Relaxed structures from a DFT study of P on S's site in free-standing monolayer WSSe (Janus 2H)

They can include metastable forms and reference structures, such as a clean host or a free molecule. Learned potentials proposed many of the starting structures, and made any amorphous part.

A slab (PS35Se36W36, charge +1, net moment 2 μB), relaxed in HSE06:
108
Lattice="19.3317 0 0 -9.6658 16.7417 0 0 0 19" pbc="T T F"
Se 0.001 1.862 7.925
Se 3.231 1.85 7.897
Se 6.446 1.858 7.885
Se 9.667 1.861 7.879
Se 12.885 1.857 7.884
Se 16.1 1.852 7.894
Se 8.055 4.649 7.88
Se -1.606 4.659 7.901
Se 1.605 4.661 7.901
Se 4.831 4.651 7.888
Se 11.276 4.651 7.88
Se 14.502 4.651 7.889
Se -3.223 7.444 7.885
Se 0 7.448 7.887
Se 3.223 7.443 7.886
Se 6.443 7.44 7.881
Se 9.667 7.442 7.879
Se 12.889 7.439 7.882
Se -4.832 10.232 7.88
Se -1.61 10.231 7.882
Se 1.61 10.233 7.881
Se 4.833 10.233 7.88
Se 8.056 10.23 7.88
Se 11.275 10.231 7.881
Se -6.44 13.018 7.884
Se -3.222 13.02 7.881
Se 0.001 13.022 7.879
Se 3.221 13.019 7.88
Se 6.439 13.018 7.883
Se 9.667 13.024 7.888
Se -8.046 15.809 7.898
Se -4.829 15.81 7.888
Se -1.609 15.809 7.88
Se 1.608 15.81 7.879
Se 4.831 15.81 7.889
Se 8.045 15.806 7.894
W 9.665 0.001 9.574
W 1.64 2.802 9.609
W 4.841 2.791 9.583
W 8.057 2.788 9.576
W 11.276 2.79 9.575
W 14.488 2.79 9.582
W 17.692 2.796 9.607
W -3.223 5.591 9.585
W 0 5.605 9.595
W 3.225 5.589 9.585
W 6.448 5.58 9.577
W 9.665 5.583 9.574
W 12.884 5.578 9.577
W -4.835 8.377 9.577
W -1.613 8.374 9.58
W 1.614 8.377 9.58
W 4.834 8.377 9.576
W 8.055 8.369 9.574
W 11.279 8.37 9.574
W -6.443 11.157 9.576
W -3.219 11.161 9.576
W -0.001 11.166 9.575
W 3.22 11.16 9.575
W 6.445 11.158 9.576
W 9.664 11.16 9.576
W -8.044 13.944 9.583
W -4.83 13.948 9.579
W -1.61 13.949 9.575
W 4.827 13.947 9.578
W 8.045 13.942 9.582
W 1.612 13.95 9.574
W -6.43 16.732 9.593
W -3.213 16.738 9.578
W 3.212 16.737 9.578
W 6.436 16.736 9.591
W 9.661 16.715 9.604
S 3.254 1.848 11.121
P 0.003 1.865 11.066
S 6.453 1.857 11.106
S 9.667 1.861 11.103
S 12.878 1.855 11.106
S 16.077 1.85 11.121
S 8.059 4.649 11.103
S -1.616 4.674 11.118
S 1.615 4.679 11.12
S 4.841 4.656 11.109
S 11.272 4.651 11.103
S 14.494 4.656 11.109
S 6.444 7.442 11.103
S 9.667 7.443 11.102
S 12.887 7.44 11.103
S -3.228 7.452 11.11
S 0.001 7.465 11.116
S 3.228 7.45 11.108
S -4.831 10.234 11.105
S -1.609 10.235 11.105
S 1.609 10.237 11.105
S 4.834 10.234 11.105
S 8.056 10.226 11.103
S 11.275 10.229 11.103
S -6.434 13.01 11.109
S -3.219 13.019 11.105
S 0.002 13.024 11.104
S 3.218 13.017 11.105
S 6.433 13.012 11.107
S 9.667 13.017 11.107
S -8.039 15.793 11.117
S -4.815 15.804 11.112
S -1.604 15.806 11.105
S 1.603 15.808 11.105
S 4.82 15.805 11.109
S 8.036 15.788 11.119

A slab (PS35Se36W36, net moment 1 μB), relaxed in HSE06:
108
Lattice="19.3317 0 0 -9.6658 16.7417 0 0 0 19" pbc="T T F"
Se 0 1.86 7.921
Se 3.232 1.851 7.896
Se 6.449 1.858 7.887
Se 9.666 1.86 7.884
Se 12.883 1.858 7.887
Se 16.101 1.852 7.897
Se 4.831 4.649 7.89
Se 14.5 4.649 7.89
Se -1.608 4.662 7.897
Se 1.608 4.662 7.897
Se 8.055 4.651 7.885
Se 11.277 4.651 7.885
Se -3.222 7.446 7.887
Se 0 7.446 7.89
Se 3.223 7.446 7.887
Se 6.444 7.44 7.885
Se 9.666 7.441 7.884
Se 12.888 7.44 7.885
Se -4.832 10.231 7.884
Se -1.611 10.234 7.885
Se 1.611 10.234 7.885
Se 4.833 10.231 7.884
Se 8.055 10.231 7.885
Se 11.277 10.231 7.885
Se -6.439 13.018 7.887
Se -3.219 13.02 7.885
Se 0 13.021 7.884
Se 3.22 13.02 7.885
Se 6.44 13.018 7.887
Se 9.666 13.023 7.89
Se -8.043 15.808 7.896
Se -4.828 15.809 7.89
Se -1.609 15.81 7.885
Se 1.609 15.81 7.885
Se 4.828 15.809 7.89
Se 8.043 15.808 7.897
W 9.666 -0.001 9.579
W 1.635 2.803 9.603
W 4.844 2.787 9.583
W 8.058 2.79 9.579
W 11.274 2.79 9.579
W 14.488 2.787 9.583
W 17.697 2.804 9.604
W -3.225 5.592 9.583
W 0 5.597 9.592
W 3.225 5.592 9.584
W 6.445 5.581 9.58
W 9.666 5.581 9.578
W 12.887 5.581 9.58
W -4.834 8.374 9.579
W -1.612 8.378 9.581
W 1.612 8.378 9.581
W 4.834 8.374 9.579
W 8.055 8.371 9.578
W 11.277 8.371 9.578
W -6.442 11.159 9.579
W -3.221 11.162 9.579
W 0 11.163 9.579
W 3.221 11.162 9.579
W 6.442 11.159 9.579
W 9.666 11.16 9.58
W -8.046 13.943 9.583
W -4.827 13.947 9.581
W 4.827 13.947 9.581
W 8.047 13.943 9.584
W -1.609 13.95 9.579
W 1.609 13.95 9.579
W -6.429 16.733 9.592
W -3.215 16.739 9.581
W 3.215 16.739 9.581
W 6.429 16.733 9.592
W 9.667 16.715 9.603
P 0.001 1.86 11.061
S 3.25 1.852 11.116
S 6.455 1.857 11.108
S 9.666 1.859 11.106
S 12.877 1.857 11.108
S 16.083 1.852 11.116
S -1.617 4.678 11.116
S 1.617 4.677 11.116
S 4.837 4.652 11.107
S 8.057 4.651 11.105
S 11.275 4.651 11.105
S 14.495 4.653 11.107
S 6.445 7.442 11.105
S 9.666 7.441 11.104
S 12.887 7.442 11.105
S -3.225 7.452 11.108
S 0 7.459 11.111
S 3.225 7.451 11.108
S -4.832 10.232 11.106
S -1.611 10.236 11.107
S 1.611 10.237 11.107
S 4.832 10.232 11.106
S 8.055 10.229 11.105
S 11.277 10.229 11.105
S -6.436 13.014 11.108
S -3.217 13.019 11.107
S 0 13.021 11.106
S 3.217 13.019 11.107
S 6.436 13.014 11.108
S 9.666 13.017 11.108
S -8.034 15.792 11.116
S -4.817 15.803 11.111
S -1.606 15.809 11.107
S 1.606 15.809 11.107
S 4.817 15.803 11.111
S 8.035 15.793 11.116

A slab (PS35Se36W36, charge -1), relaxed in HSE06:
108
Lattice="19.3317 0 0 -9.6658 16.7417 0 0 0 19" pbc="T T F"
Se 0 1.86 7.85
Se 3.225 1.854 7.861
Se 6.445 1.857 7.868
Se 9.666 1.858 7.871
Se 12.887 1.857 7.868
Se 16.107 1.854 7.861
Se 8.055 4.649 7.87
Se 11.277 4.649 7.87
Se -1.607 4.656 7.861
Se 1.607 4.656 7.861
Se 4.833 4.65 7.866
Se 14.499 4.65 7.866
Se -3.22 7.443 7.868
Se 0 7.443 7.868
Se 3.22 7.443 7.868
Se 6.443 7.441 7.871
Se 9.666 7.441 7.871
Se 12.889 7.441 7.87
Se -4.831 10.232 7.871
Se -1.61 10.233 7.872
Se 1.61 10.233 7.873
Se 4.832 10.232 7.872
Se 8.054 10.232 7.871
Se 11.278 10.232 7.87
Se -6.441 13.022 7.868
Se -3.22 13.021 7.872
Se 0 13.021 7.874
Se 3.22 13.021 7.873
Se 6.441 13.022 7.868
Se 9.666 13.022 7.866
Se -8.048 15.812 7.861
Se -4.831 15.81 7.868
Se -1.61 15.81 7.872
Se 1.61 15.81 7.872
Se 4.831 15.81 7.868
Se 8.048 15.812 7.861
W 0 0.013 9.552
W 9.666 -0.001 9.565
W -1.6 2.784 9.552
W 1.6 2.784 9.552
W 4.834 2.789 9.555
W 8.055 2.788 9.563
W 11.277 2.788 9.563
W 14.498 2.789 9.556
W -3.221 5.582 9.556
W 0 5.585 9.557
W 3.221 5.582 9.556
W 6.443 5.58 9.561
W 9.666 5.58 9.563
W 12.889 5.58 9.561
W -4.831 8.371 9.563
W -1.61 8.373 9.563
W 1.61 8.373 9.563
W 4.831 8.371 9.563
W 8.054 8.371 9.563
W 11.278 8.371 9.563
W -6.442 11.162 9.563
W -3.221 11.162 9.565
W 0 11.162 9.566
W 3.221 11.162 9.566
W 6.442 11.162 9.563
W 9.666 11.162 9.561
W -8.053 13.951 9.556
W -4.831 13.951 9.563
W -1.61 13.951 9.566
W 1.61 13.951 9.567
W 4.831 13.951 9.563
W 8.054 13.951 9.556
W -6.44 16.739 9.557
W -3.221 16.74 9.563
W 3.221 16.74 9.563
W 6.44 16.739 9.557
S 3.212 1.861 11.08
S 6.44 1.859 11.087
S 9.666 1.86 11.09
S 12.892 1.859 11.087
S 16.12 1.861 11.08
S -1.607 4.641 11.08
S 1.607 4.641 11.08
S 4.828 4.648 11.082
S 8.053 4.649 11.088
S 11.279 4.649 11.088
S 14.504 4.648 11.082
S -3.219 7.438 11.087
S 0 7.44 11.088
S 3.219 7.437 11.087
S 6.442 7.44 11.088
S 9.666 7.441 11.088
S 12.89 7.44 11.088
S -4.832 10.231 11.09
S -1.611 10.231 11.092
S 1.611 10.231 11.092
S 4.833 10.231 11.09
S 8.055 10.233 11.088
S 11.277 10.233 11.088
S -6.445 13.025 11.087
S -3.222 13.022 11.091
S 0 13.021 11.093
S 3.222 13.022 11.092
S 6.445 13.025 11.087
S 9.666 13.027 11.082
S -8.061 15.819 11.08
S -4.834 15.812 11.088
S -1.611 15.811 11.091
S 1.611 15.811 11.092
S 4.834 15.812 11.088
S 8.061 15.819 11.08
P 0 1.86 11.15

A slab (PS35Se36W36, charge +1), relaxed in rev-vdW-DF2:
108
Lattice="19.4273 0 0 -9.7137 16.8245 0 0 0 19" pbc="T T F"
Se 0 1.87 7.944
Se 3.243 1.862 7.906
Se 6.48 1.868 7.869
Se 9.714 1.871 7.855
Se 12.948 1.868 7.869
Se 16.185 1.862 7.906
Se -1.614 4.681 7.907
Se 1.614 4.681 7.907
Se 4.853 4.671 7.879
Se 8.093 4.675 7.859
Se 11.334 4.675 7.859
Se 14.574 4.672 7.879
Se -3.239 7.482 7.869
Se 0 7.479 7.876
Se 3.239 7.482 7.869
Se 6.476 7.476 7.859
Se 9.714 7.478 7.856
Se 12.951 7.476 7.859
Se -4.858 10.282 7.855
Se -1.619 10.283 7.855
Se 1.619 10.283 7.855
Se 4.858 10.282 7.855
Se 8.097 10.283 7.859
Se 11.331 10.283 7.859
Se -6.472 13.084 7.869
Se -3.237 13.085 7.855
Se 0 13.086 7.851
Se 3.237 13.085 7.855
Se 6.472 13.084 7.869
Se 9.714 13.092 7.88
Se -8.086 15.89 7.907
Se -4.856 15.89 7.877
Se -1.618 15.89 7.855
Se 1.618 15.89 7.855
Se 4.856 15.89 7.877
Se 8.086 15.89 7.908
W 9.714 -0.001 9.571
W 4.879 2.801 9.599
W 8.102 2.806 9.576
W 11.325 2.806 9.576
W 14.549 2.801 9.599
W -3.245 5.628 9.599
W 0 5.637 9.618
W 3.245 5.629 9.599
W 6.478 5.61 9.581
W 9.714 5.61 9.573
W 12.949 5.61 9.581
W -4.862 8.419 9.576
W -1.622 8.425 9.582
W 1.622 8.425 9.582
W 4.862 8.419 9.576
W 8.095 8.412 9.573
W 11.332 8.412 9.573
W -6.474 11.21 9.576
W -3.237 11.217 9.571
W 0 11.22 9.57
W 3.237 11.217 9.571
W 6.474 11.209 9.576
W 9.714 11.215 9.581
W -8.08 14.003 9.599
W -4.847 14.012 9.583
W -1.616 14.019 9.57
W 1.616 14.019 9.57
W 4.848 14.012 9.583
W 8.08 14.004 9.599
W -6.452 16.811 9.618
W -3.225 16.821 9.583
W 3.225 16.821 9.583
W 6.452 16.811 9.618
W 1.65 2.82 9.652
W 17.777 2.821 9.652
W 9.714 16.792 9.653
P 0 1.87 11.074
S 3.29 1.859 11.149
S 6.503 1.863 11.126
S 9.714 1.867 11.118
S 12.924 1.864 11.125
S 16.137 1.859 11.149
S -1.635 4.724 11.148
S 1.634 4.724 11.148
S 4.871 4.682 11.131
S 8.101 4.676 11.117
S 11.326 4.676 11.117
S 14.556 4.682 11.131
S -3.246 7.504 11.125
S 0 7.518 11.133
S 3.246 7.505 11.126
S 6.48 7.483 11.117
S 9.714 7.478 11.114
S 12.947 7.482 11.118
S -4.854 10.284 11.118
S -1.618 10.296 11.117
S 1.618 10.296 11.117
S 4.854 10.284 11.118
S 8.093 10.276 11.117
S 11.334 10.276 11.118
S -6.456 13.066 11.126
S -3.226 13.08 11.117
S 0 13.086 11.111
S 3.226 13.08 11.117
S 6.457 13.065 11.126
S 9.714 13.07 11.131
S -8.059 15.851 11.149
S -4.822 15.871 11.134
S -1.607 15.883 11.117
S 1.607 15.883 11.117
S 4.822 15.87 11.134
S 8.059 15.851 11.149

A slab (PS35Se36W36, net moment 1 μB), relaxed in rev-vdW-DF2:
108
Lattice="19.4273 0 0 -9.7137 16.8245 0 0 0 19" pbc="T T F"
Se 0 1.869 7.906
Se 3.243 1.863 7.884
Se 6.478 1.867 7.868
Se 9.714 1.869 7.864
Se 12.949 1.867 7.868
Se 16.185 1.862 7.884
Se -1.615 4.681 7.884
Se 1.614 4.681 7.885
Se 4.853 4.672 7.872
Se 8.094 4.674 7.865
Se 11.333 4.674 7.865
Se 14.574 4.672 7.873
Se -3.238 7.481 7.868
Se 0 7.48 7.872
Se 3.238 7.481 7.868
Se 6.475 7.477 7.865
Se 9.714 7.478 7.864
Se 12.952 7.477 7.865
Se -4.857 10.282 7.864
Se -1.619 10.283 7.864
Se 1.619 10.283 7.864
Se 4.857 10.282 7.864
Se 8.095 10.282 7.865
Se 11.332 10.283 7.865
Se -6.472 13.084 7.868
Se -3.236 13.085 7.864
Se 0 13.086 7.862
Se 3.236 13.085 7.864
Se 6.473 13.084 7.868
Se 9.713 13.089 7.873
Se -8.086 15.89 7.884
Se -4.855 15.889 7.872
Se -1.618 15.889 7.864
Se 1.617 15.889 7.864
Se 4.855 15.888 7.872
Se 8.086 15.889 7.884
W 9.713 -0.001 9.579
W 1.636 2.814 9.616
W 4.869 2.802 9.588
W 8.098 2.804 9.581
W 11.33 2.804 9.58
W 14.559 2.801 9.588
W 17.791 2.814 9.616
W -3.241 5.619 9.589
W -0.001 5.625 9.6
W 3.241 5.62 9.588
W 6.476 5.609 9.582
W 9.714 5.608 9.579
W 12.951 5.609 9.582
W -4.858 8.415 9.58
W -1.62 8.419 9.583
W 1.62 8.42 9.583
W 4.858 8.415 9.581
W 8.095 8.412 9.579
W 11.333 8.412 9.579
W -6.474 11.214 9.58
W -3.237 11.217 9.579
W 0 11.218 9.579
W 3.237 11.217 9.579
W 6.474 11.214 9.581
W 9.713 11.216 9.582
W -8.086 14.012 9.588
W -4.851 14.016 9.583
W -1.617 14.02 9.579
W 1.617 14.019 9.579
W 4.851 14.015 9.583
W 8.086 14.011 9.589
W -6.461 16.816 9.599
W -3.231 16.822 9.584
W 3.231 16.822 9.583
W 6.461 16.816 9.599
W 9.714 16.805 9.615
P 0 1.869 11.103
S 3.266 1.863 11.137
S 6.488 1.866 11.126
S 9.714 1.868 11.122
S 12.939 1.866 11.126
S 16.162 1.861 11.137
S -1.626 4.7 11.138
S 1.625 4.701 11.137
S 4.862 4.677 11.126
S 8.097 4.674 11.121
S 11.331 4.674 11.121
S 14.565 4.676 11.126
S -3.241 7.49 11.126
S 0 7.498 11.131
S 3.241 7.49 11.126
S 6.478 7.479 11.121
S 9.714 7.477 11.12
S 12.95 7.479 11.121
S -4.855 10.282 11.122
S -1.619 10.288 11.123
S 1.619 10.288 11.123
S 4.855 10.282 11.122
S 8.094 10.279 11.122
S 11.333 10.28 11.121
S -6.466 13.077 11.126
S -3.232 13.083 11.123
S 0 13.086 11.121
S 3.232 13.083 11.123
S 6.466 13.076 11.127
S 9.714 13.08 11.127
S -8.074 15.87 11.136
S -4.839 15.879 11.131
S -1.614 15.886 11.123
S 1.613 15.886 11.123
S 4.839 15.879 11.131
S 8.075 15.87 11.137

A slab (PS35Se36W36, charge -1), relaxed in rev-vdW-DF2:
108
Lattice="19.4273 0 0 -9.7137 16.8245 0 0 0 19" pbc="T T F"
Se 0.001 1.87 7.831
Se 3.239 1.865 7.842
Se 6.476 1.866 7.846
Se 9.713 1.868 7.849
Se 12.951 1.866 7.845
Se 16.188 1.864 7.841
Se -1.615 4.677 7.841
Se 1.615 4.678 7.842
Se 4.856 4.673 7.844
Se 8.094 4.672 7.848
Se 11.333 4.672 7.848
Se 14.572 4.672 7.844
Se -3.235 7.479 7.845
Se 0 7.479 7.845
Se 3.236 7.48 7.846
Se 6.475 7.478 7.848
Se 9.714 7.478 7.849
Se 12.953 7.478 7.848
Se -4.855 10.282 7.848
Se -1.618 10.283 7.848
Se 1.618 10.283 7.848
Se 4.856 10.283 7.848
Se 8.094 10.283 7.848
Se 11.334 10.283 7.848
Se -6.472 13.087 7.846
Se -3.236 13.086 7.849
Se 0 13.086 7.849
Se 3.236 13.086 7.848
Se 6.473 13.086 7.846
Se 9.714 13.088 7.844
Se -8.089 15.892 7.842
Se -4.856 15.889 7.845
Se -1.619 15.888 7.849
Se 1.617 15.888 7.848
Se 4.855 15.889 7.846
Se 8.09 15.891 7.841
W 0 0.016 9.556
W -1.605 2.796 9.556
W 1.605 2.798 9.557
W 4.858 2.803 9.556
W 8.094 2.801 9.562
W 11.333 2.801 9.562
W 14.57 2.801 9.555
W -3.237 5.609 9.556
W 0 5.613 9.558
W 3.237 5.61 9.556
W 6.474 5.608 9.56
W 9.714 5.607 9.562
W 12.953 5.607 9.56
W -4.854 8.413 9.561
W -1.617 8.414 9.561
W 1.618 8.415 9.561
W 4.855 8.414 9.562
W 8.094 8.413 9.562
W 11.334 8.413 9.562
W -6.473 11.218 9.562
W -3.236 11.217 9.563
W 0 11.217 9.564
W 3.236 11.217 9.563
W 6.474 11.218 9.562
W 9.713 11.219 9.56
W -8.092 14.021 9.556
W -4.854 14.021 9.562
W -1.618 14.02 9.564
W 1.618 14.02 9.564
W 4.854 14.02 9.561
W 8.092 14.021 9.556
W -6.471 16.822 9.558
W -3.237 16.822 9.562
W -0.001 16.823 9.563
W 3.236 16.822 9.561
W 6.471 16.822 9.558
S 3.23 1.87 11.096
S 6.472 1.868 11.102
S 9.713 1.868 11.104
S 12.955 1.867 11.102
S 16.199 1.87 11.095
S -1.615 4.665 11.096
S 1.615 4.667 11.097
S 4.852 4.671 11.097
S 8.093 4.672 11.102
S 11.334 4.672 11.102
S 14.575 4.67 11.097
S -3.235 7.475 11.102
S 0 7.478 11.103
S 3.235 7.476 11.102
S 6.474 7.477 11.102
S 9.714 7.478 11.103
S 12.954 7.477 11.102
S -4.856 10.282 11.103
S -1.618 10.282 11.104
S 1.618 10.282 11.105
S 4.856 10.283 11.104
S 8.094 10.284 11.102
S 11.333 10.284 11.102
S -6.476 13.089 11.102
S -3.237 13.086 11.105
S 0 13.085 11.106
S 3.237 13.086 11.105
S 6.476 13.09 11.102
S 9.714 13.092 11.097
S -8.099 15.897 11.095
S -4.857 15.89 11.103
S -1.619 15.889 11.105
S 1.618 15.889 11.105
S 4.856 15.889 11.103
S 8.1 15.897 11.096
P 0 1.869 11.169
